Relaxed surfaces of KSnPb3V3O12 (P-3)

Miller indices refer to the conventional cell with roughly a = 10.2 Å, c = 7.4 Å. A slab's termination, or an adsorbate's site, needn't be the most stable one. Unless it was free, the lattice is the bulk crystal's, which may come from another functional.

A (0001) slab (4 K, 48 O, 12 Pb, 4 Sn and 12 V atoms), relaxed in r2SCAN:
80
Lattice="10.1314 0 0 -5.0657 8.7741 0 0 0 29.9051" pbc="T T F"
K 0 5.849 7.775
O 0.858 3.169 8.053
O -2.75 6.446 8.053
O 1.892 7.933 8.053
O 6.329 1.651 9.256
O 3.331 2.468 9.256
O 5.537 4.655 9.256
V 1.848 3.393 9.357
V -3.051 5.477 9.357
V 1.203 8.678 9.357
Pb -1.196 2.228 9.543
O -1.745 4.364 9.533
O 2.159 5.08 9.533
Pb 3.734 6.624 9.543
O -0.413 8.104 9.533
Pb -2.538 8.696 9.543
Sn 5.066 2.925 10.439
O 0.887 2.797 10.684
O -3.087 6.607 10.684
O 2.199 8.144 10.684
Sn 0 5.849 11.693
O 2.886 0.617 11.761
O 8.154 2.191 11.761
O 4.157 5.966 11.761
O 5.468 0.677 12.945
O 2.918 3.7 12.945
O 6.811 4.397 12.945
Pb 7.577 0.008 13.023
V 3.877 0.053 13.049
Pb 1.285 2.208 13.023
V 8.147 3.331 13.049
O -0.475 4.211 13.037
V 3.173 5.39 13.049
O 1.656 6.257 13.037
Pb 6.336 6.557 13.023
O -1.182 7.08 13.037
O 3.121 0.651 14.422
O 8.007 2.378 14.422
O 4.068 5.745 14.422
K 5.066 2.925 14.607
K 0 5.849 15.298
O 0.997 3.029 15.483
O -2.941 6.396 15.483
O 1.944 8.123 15.483
O 6.247 1.694 16.868
Pb -1.27 2.217 16.882
O 3.409 2.517 16.868
V 1.892 3.385 16.856
O 5.541 4.563 16.868
V -3.081 5.443 16.856
Pb 3.781 6.566 16.882
V 1.188 8.721 16.856
Pb -2.511 8.766 16.882
O -1.745 4.377 16.96
O 2.148 5.074 16.96
O -0.402 8.097 16.96
O 0.909 2.808 18.144
O -3.088 6.583 18.144
O 2.18 8.157 18.144
Sn 5.066 2.925 18.212
O 2.866 0.63 19.222
O 8.153 2.167 19.222
O 4.178 5.977 19.222
Sn 0 5.849 19.466
Pb 7.604 0.078 20.362
O 5.479 0.67 20.372
Pb 1.331 2.15 20.362
O 2.907 3.694 20.372
O 6.811 4.41 20.372
Pb 6.262 6.546 20.362
V 3.862 0.096 20.548
V 8.117 3.297 20.548
V 3.218 5.381 20.548
O -0.471 4.119 20.649
O 1.734 6.306 20.649
O -1.263 7.123 20.649
O 3.173 0.841 21.852
O 7.816 2.328 21.852
O 4.208 5.605 21.852
K 5.066 2.925 22.13

A (0001) slab (4 K, 48 O, 12 Pb, 4 Sn and 12 V atoms), relaxed in r2SCAN:
80
Lattice="10.1314 0 0 -5.0657 8.7741 0 0 0 29.5494" pbc="T T F"
Sn 0 5.849 7.737
O 3.118 0.779 7.906
O 7.898 2.311 7.906
O 4.181 5.684 7.906
O -0.455 4.196 8.985
O 1.66 6.282 8.985
O -1.205 7.07 8.985
V 3.857 0.059 9.177
V 8.151 3.311 9.177
V 3.188 5.404 9.177
Pb 7.598 0.143 9.344
Pb 1.391 2.122 9.344
Pb 6.208 6.509 9.344
O 5.463 0.641 9.393
O 2.889 3.722 9.393
O 6.845 4.411 9.393
O 2.856 0.576 10.511
O 8.204 2.185 10.511
O 4.137 6.013 10.511
K 5.066 2.925 10.76
K 0 5.849 11.208
O 0.935 2.771 11.621
O -3.134 6.579 11.621
O 2.198 8.199 11.621
O -1.731 4.374 12.7
O 2.143 5.088 12.7
O -0.412 8.086 12.7
Pb -1.27 2.218 12.855
V 1.9 3.4 12.894
V -3.071 5.429 12.894
Pb 3.78 6.565 12.855
V 1.171 8.719 12.894
Pb -2.51 8.765 12.855
O 6.219 1.687 12.977
O 3.417 2.545 12.977
O 5.561 4.542 12.977
Sn 5.066 2.925 14.348
O 0.998 3.112 14.281
O -2.87 6.354 14.281
O 1.872 8.082 14.281
Sn 0 5.849 15.201
O 3.194 0.692 15.268
O 7.935 2.42 15.268
O 4.068 5.662 15.268
O -0.495 4.232 16.572
O 1.649 6.229 16.572
O -1.153 7.087 16.572
Pb 7.575 0.009 16.694
V 3.895 0.055 16.655
Pb 1.286 2.209 16.694
V 8.137 3.345 16.655
V 3.166 5.374 16.655
Pb 6.336 6.556 16.694
O 5.478 0.688 16.849
O 2.922 3.686 16.849
O 6.797 4.4 16.849
O 2.867 0.576 17.928
O 8.199 2.195 17.928
O 4.13 6.003 17.928
K 5.066 2.925 18.342
K 0 5.849 18.789
O 0.929 2.761 19.038
O -3.139 6.589 19.038
O 2.21 8.198 19.038
Pb -1.142 2.265 20.205
O -1.779 4.363 20.157
O 2.176 5.052 20.157
Pb 3.675 6.652 20.205
O -0.398 8.133 20.157
Pb -2.533 8.631 20.205
V 1.877 3.37 20.373
V -3.086 5.463 20.373
V 1.208 8.715 20.373
O 6.27 1.704 20.565
O 3.406 2.492 20.565
O 5.521 4.578 20.565
O 0.885 3.09 21.643
O -2.832 6.463 21.643
O 1.947 7.995 21.643
Sn 5.066 2.925 21.812

A (11-20) slab (6 K, 72 O, 18 Pb, 6 Sn and 18 V atoms), relaxed in r2SCAN with the first 50 atoms held:
120
Lattice="7.4516 0 0 0 17.5481 0 0 0 30.7571" pbc="T T F"
O 4.24 2.962 11.91
O 1.836 9.457 12.439
O 5.528 13.338 12.369
Sn 3.269 5.849 12.846
K 7.173 5.849 12.846
K 0.279 11.699 12.846
Sn 4.183 11.699 12.846
O 1.923 4.21 13.322
O 5.615 8.091 13.253
O 0.541 14.643 13.801
O 3.211 14.586 13.782
O 1.923 7.082 14.027
V 1.873 8.831 14.038
Pb 5.587 2.219 14.11
Pb 5.587 15.344 14.135
O 5.528 11.292 14.504
O 5.615 4.376 14.584
V 1.873 14.165 14.733
V 1.873 3.326 14.832
O 0.541 2.28 14.884
O 3.211 2.292 14.943
O 0.541 9.4 14.918
O 3.211 9.445 14.878
O 1.836 12.467 14.991
Pb 1.865 0.014 15.4
Pb 5.587 8.76 15.358
O 4.24 6.482 15.814
O 5.615 13.855 15.766
O 6.91 16.922 15.839
V 5.579 5.448 15.925
O 6.91 6.494 15.873
O 4.24 16.878 15.879
V 5.579 12.157 16.024
O 1.836 4.398 16.173
O 1.923 15.03 16.253
Pb 1.865 6.555 16.647
Pb 1.865 10.979 16.622
O 5.528 1.692 16.73
V 5.579 17.491 16.719
O 4.24 11.736 16.976
O 6.91 11.679 16.956
O 5.528 4.564 17.435
O 1.836 0.683 17.505
K 0.279 2.925 17.911
Sn 4.183 2.925 17.911
Sn 3.269 14.623 17.911
K 7.173 14.623 17.911
O 5.615 16.865 18.318
O 1.923 12.984 18.388
O 3.211 5.812 18.847
O 3.647 0.259 7.934
K 0.292 3.174 7.97
Sn 3.438 14.668 8.184
O 2.209 13.016 8.412
O 3.304 6.026 8.726
O 0.566 5.738 8.776
O 1.951 15.874 9.049
V 2.439 0.026 9.111
O 1.099 1.026 9.113
Pb 5.501 6.648 9.128
Pb 5.849 10.94 9.308
Pb 5.433 0.255 9.485
O 5.614 2.485 9.483
V 1.983 5.453 9.621
O 0.72 10.899 9.734
O 6.253 13.063 9.652
V 1.994 12.071 9.824
O 2.096 3.761 9.881
O 3.412 11.185 10.097
O 4.187 14.756 10.217
Pb 1.923 8.729 10.326
O 3.324 0.267 10.585
O 5.575 5.11 10.679
O 4.378 8.106 10.749
O 7.016 8.14 10.831
V 5.7 14.157 10.822
V 5.572 3.404 10.951
O 6.771 15.432 11.034
O 1.96 6.288 11.192
O 1.732 13.103 11.172
Pb 1.938 2.314 11.543
O 5.653 10.475 11.629
Pb 1.735 15.29 11.573
V 5.674 8.707 11.667
O 6.904 3.006 11.915
O 0.548 5.768 18.842
V 1.777 0.067 19.09
O 1.799 15.847 19.128
Pb 5.514 6.46 19.214
Pb 5.716 11.032 19.184
O 5.492 2.486 19.565
O 5.72 13.219 19.585
O 0.681 10.89 19.723
V 1.879 5.37 19.806
O 0.435 0.634 19.927
V 1.752 12.166 19.935
O 3.074 0.668 20.008
O 1.877 3.664 20.078
O 4.128 8.507 20.172
Pb 5.528 0.045 20.431
O 3.264 11.566 20.54
O 4.04 15.137 20.66
O 5.355 5.013 20.876
V 5.457 14.252 20.933
O 6.732 15.423 21.023
V 5.469 3.321 21.137
O 1.198 13.26 21.105
O 1.838 6.289 21.274
Pb 2.018 8.52 21.272
Pb 1.602 15.382 21.449
Pb 1.95 2.126 21.629
O 6.352 7.748 21.644
V 5.012 8.748 21.646
O 5.5 10.448 21.708
O 4.147 2.749 22.031
O 6.886 3.036 21.981
O 5.243 13.306 22.345
Sn 4.013 11.654 22.574
K 7.159 5.6 22.787
O 3.804 8.515 22.823

A (11-21) slab (6 K, 72 O, 18 Pb, 6 Sn and 18 V atoms), relaxed in r2SCAN:
120
Lattice="12.5766 0 0 0.3342 12.5722 0 0 0 28.1269" pbc="T T F"
O 0.795 0.636 7.818
Sn 10.763 2.557 7.948
O 0.941 6.666 8.004
Pb 6.863 9.447 7.983
Pb 3.152 6.172 8.058
Pb 2.892 1.735 8.227
O 4.009 12.164 8.248
O 11.748 4.369 8.365
O 9.395 10.02 8.516
O 4.712 8.784 8.776
O 6.689 11.427 8.938
O 1.942 4.411 8.993
V 0.469 5.301 8.954
O 9.066 2.837 9.131
K 0.292 9.065 9.362
V 5.246 12.27 9.391
V 0.419 0.59 9.454
O 5.153 1.374 9.588
O 11.52 1.563 9.669
K 8.698 0.025 9.877
O 7.676 8.453 9.864
V 9.299 9.124 9.906
O 10.528 7.918 9.971
O 8.857 5.478 10.126
O 3.349 6.86 10.133
O 0.581 11.629 10.144
O 1.798 1.322 10.205
V 3.963 8.495 10.267
V 8.737 3.851 10.5
O 12.715 5.859 10.553
O 2.652 9.532 10.55
Pb 6.666 6.331 10.891
O 4.725 11.607 10.906
O 7.136 3.683 11.104
O 9.474 10.198 11.247
O 5.118 8.619 11.54
Sn 10.938 6.611 11.577
O 9.885 3.541 11.753
Pb 2.491 11.431 11.751
Pb 5.48 2.234 11.88
Pb 2.228 5.15 12.044
O 7.095 0.705 12.195
Pb 11.539 2.177 12.21
O 12.197 8.367 12.179
Sn 6.272 10.381 12.172
O 9.87 0.58 12.53
O 4.876 5.612 12.632
O 7.836 6.721 12.722
Pb 10.589 10.409 13.131
O 0.25 4.371 13.198
O 1.941 7.044 13.166
V 8.364 0.535 13.343
V 0.834 8.326 13.406
O 1.676 9.822 13.508
O 4.661 10.835 13.551
K 8.664 4.424 14.013
V 8.041 7.803 14.036
O 9.628 8.521 14
O 6.839 9.019 14.04
O 8.655 11.555 14.041
O 4.256 1.017 14.086
O 6.072 3.553 14.087
O 3.283 4.051 14.126
V 4.87 4.769 14.09
K 4.247 8.148 14.114
O 8.25 1.737 14.576
O 11.234 2.75 14.619
V 12.077 4.246 14.72
V 4.547 12.038 14.784
O 12.661 8.201 14.929
Pb 2.322 2.163 14.996
O 10.97 5.528 14.961
O 5.075 5.852 15.405
O 8.035 6.961 15.495
O 3.041 11.992 15.597
O 0.714 4.206 15.948
Pb 1.372 10.395 15.917
O 5.816 11.867 15.932
Sn 6.639 2.191 15.955
Pb 10.683 7.422 16.082
Pb 7.431 10.338 16.246
Pb 10.42 1.142 16.376
O 3.026 9.031 16.373
Sn 1.973 5.961 16.549
O 7.793 3.954 16.587
O 3.437 2.374 16.88
O 5.775 8.89 17.023
O 8.186 0.965 17.22
Pb 6.245 6.241 17.236
O 10.259 3.04 17.576
O 0.196 6.713 17.574
V 4.174 8.721 17.627
V 8.947 4.077 17.86
O 11.113 11.25 17.922
O 12.33 0.944 17.983
O 9.562 5.712 17.994
O 4.054 7.094 18
V 3.612 3.448 18.221
O 2.383 4.654 18.156
K 4.213 12.547 18.25
O 5.235 4.119 18.263
O 1.391 11.009 18.458
O 7.758 11.198 18.539
V 7.665 0.303 18.736
V 12.492 11.982 18.673
K 12.618 3.507 18.764
O 3.845 9.736 18.996
O 10.969 8.161 19.134
O 6.222 1.145 19.189
V 12.442 7.271 19.173
O 8.199 3.788 19.351
O 3.516 2.552 19.611
O 1.163 8.203 19.762
O 8.902 0.409 19.879
Pb 10.019 10.837 19.899
Pb 6.048 3.125 20.144
O 11.97 5.906 20.122
Pb 9.758 6.4 20.069
Sn 2.148 10.015 20.179
O 12.116 11.936 20.309
